Relaxed structures: Fm-3m TiN(100) on R-3m KSmS2(10-14)

4 cells of TiN(100) on 1 of KSmS2(10-14), with [001] along [1-210]; the film is strained by +2.8% and −2.8% in the plane and +0.3% along its normal. The learned potential PET-MAD placed the film on the substrate, for up to three pairs of terminations. DFT then relaxed up to 6 Å on each side of the interface, with the rest of the substrate held and the rest of the film rigid, and the same atoms of each slab alone.

The interface (7 K, 24 N, 14 S, 7 Sm and 24 Ti atoms), relaxed in r2SCAN+rVV10:
76
Lattice="4.1143 0 0 0 8.6984 0 0 0 44.8" pbc="T T F"
K 0.004 5.795 6.742
S 2.059 8.332 6.72
Sm 0 1.358 7.092
S 2.057 3.274 7.066
S 4.114 1.486 9.724
Sm 2.057 3.388 9.807
K 2.057 7.685 9.797
S 4.113 5.24 9.988
S 2.057 3.343 12.57
K 0 0.914 12.736
Sm 0 5.263 12.736
S 2.057 7.184 12.902
S 0 5.289 15.555
K 2.057 2.86 15.721
Sm 2.057 7.209 15.721
S 0 0.431 15.886
S 2.057 7.235 18.54
Sm 0 0.457 18.705
K 0 4.806 18.705
S 2.057 2.377 18.871
S 4.111 0.476 21.512
Sm 2.054 2.385 21.696
K 2.054 6.762 21.656
S 4.11 4.324 21.815
S 2.051 2.459 24.494
Sm 4.11 4.466 24.54
K 4.11 0.091 24.582
S 2.049 6.288 24.76
N 4.087 1.742 27.458
N 2.029 3.931 27.474
Ti 2.031 6.095 27.464
N 4.088 6.104 27.457
N 2.03 8.297 27.469
Ti 2.03 1.794 27.557
Ti 4.086 3.876 27.672
Ti 4.087 8.298 27.654
N 2.03 1.764 29.585
Ti 4.087 1.751 29.643
N 4.087 3.929 29.613
Ti 2.03 3.988 29.647
N 2.03 6.111 29.569
Ti 4.087 6.096 29.616
Ti 2.03 8.25 29.625
N 4.087 8.28 29.613
Ti 2.03 1.761 31.689
Ti 4.087 3.926 31.706
Ti 2.03 6.116 31.692
N 4.087 6.116 31.743
N 2.03 8.285 31.746
Ti 4.087 8.299 31.699
N 4.087 1.762 31.752
N 2.03 3.94 31.753
N 2.03 1.763 33.826
N 4.088 3.937 33.826
N 2.03 6.112 33.826
N 4.088 8.287 33.826
Ti 4.087 1.763 33.856
Ti 2.029 3.938 33.856
Ti 4.087 6.113 33.856
Ti 2.029 8.287 33.856
Ti 2.028 1.762 35.938
Ti 4.085 3.937 35.938
Ti 2.028 6.111 35.938
Ti 4.085 8.286 35.938
N 4.087 1.762 35.959
N 2.03 3.936 35.959
N 4.087 6.111 35.959
N 2.03 8.286 35.959
Ti 4.087 1.761 37.941
Ti 2.03 3.935 37.941
Ti 4.087 6.11 37.941
Ti 2.03 8.284 37.941
N 2.031 1.765 38.128
N 4.088 3.939 38.128
N 2.031 6.114 38.128
N 4.088 8.289 38.128

The slab of R-3m KSmS2(10-14) alone (7 K, 14 S and 7 Sm atoms), relaxed in r2SCAN+rVV10:
28
Lattice="4.1143 0 0 0 8.6984 0 0 0 32" pbc="T T F"
K 0.004 5.795 7.024
S 2.059 8.332 7.001
S 2.057 3.274 7.348
Sm 0 1.358 7.373
S 4.114 1.486 10.005
Sm 2.057 3.388 10.088
K 2.057 7.685 10.078
S 4.113 5.24 10.269
S 2.057 3.343 12.851
K 0 0.914 13.017
Sm 0 5.263 13.017
S 2.057 7.184 13.183
S 0 5.289 15.836
K 2.057 2.86 16.002
Sm 2.057 7.209 16.002
S 0 0.431 16.168
S 2.057 7.235 18.821
Sm 0 0.457 18.987
K 0 4.806 18.987
S 2.057 2.377 19.152
S 0.001 0.457 21.815
Sm 2.058 2.345 21.986
K 2.058 6.756 21.967
S 0.001 4.301 22.064
Sm 0.001 4.431 24.749
S 2.058 2.474 24.784
S 2.058 6.216 25.093
K 0.001 8.689 25.088

The strained slab of Fm-3m TiN(100) alone (24 N and 24 Ti atoms), relaxed in r2SCAN+rVV10:
48
Lattice="4.1143 0 0 0 8.6984 0 0 0 24" pbc="T T F"
N 4.087 1.785 6.665
N 2.03 3.96 6.665
N 4.087 6.135 6.665
N 2.03 8.309 6.665
Ti 2.03 1.786 6.832
Ti 4.087 3.959 6.832
Ti 2.03 6.134 6.832
Ti 4.087 8.309 6.832
N 2.03 1.786 8.815
N 4.087 3.96 8.815
N 2.03 6.135 8.815
N 4.087 8.309 8.815
Ti 4.087 1.785 8.86
Ti 2.03 3.961 8.86
Ti 4.087 6.135 8.859
Ti 2.03 8.31 8.86
Ti 2.03 1.785 10.912
Ti 4.087 3.96 10.912
Ti 2.03 6.134 10.912
Ti 4.087 8.31 10.912
N 4.087 1.785 10.969
N 2.03 3.961 10.969
N 4.087 6.135 10.969
N 2.03 8.309 10.969
N 2.031 1.786 13.045
N 4.088 3.961 13.045
N 2.031 6.135 13.045
N 4.088 8.31 13.045
Ti 4.087 1.787 13.075
Ti 2.03 3.961 13.075
Ti 4.087 6.136 13.075
Ti 2.03 8.31 13.075
Ti 2.028 1.785 15.157
N 4.087 1.785 15.178
N 2.03 3.96 15.178
Ti 4.085 3.96 15.157
Ti 2.028 6.135 15.157
N 4.087 6.134 15.178
N 2.03 8.309 15.178
Ti 4.085 8.309 15.157
Ti 4.087 1.784 17.159
Ti 2.03 3.958 17.159
Ti 4.087 6.133 17.159
Ti 2.03 8.307 17.159
N 2.031 1.788 17.346
N 4.088 3.963 17.346
N 2.031 6.137 17.346
N 4.088 8.312 17.346
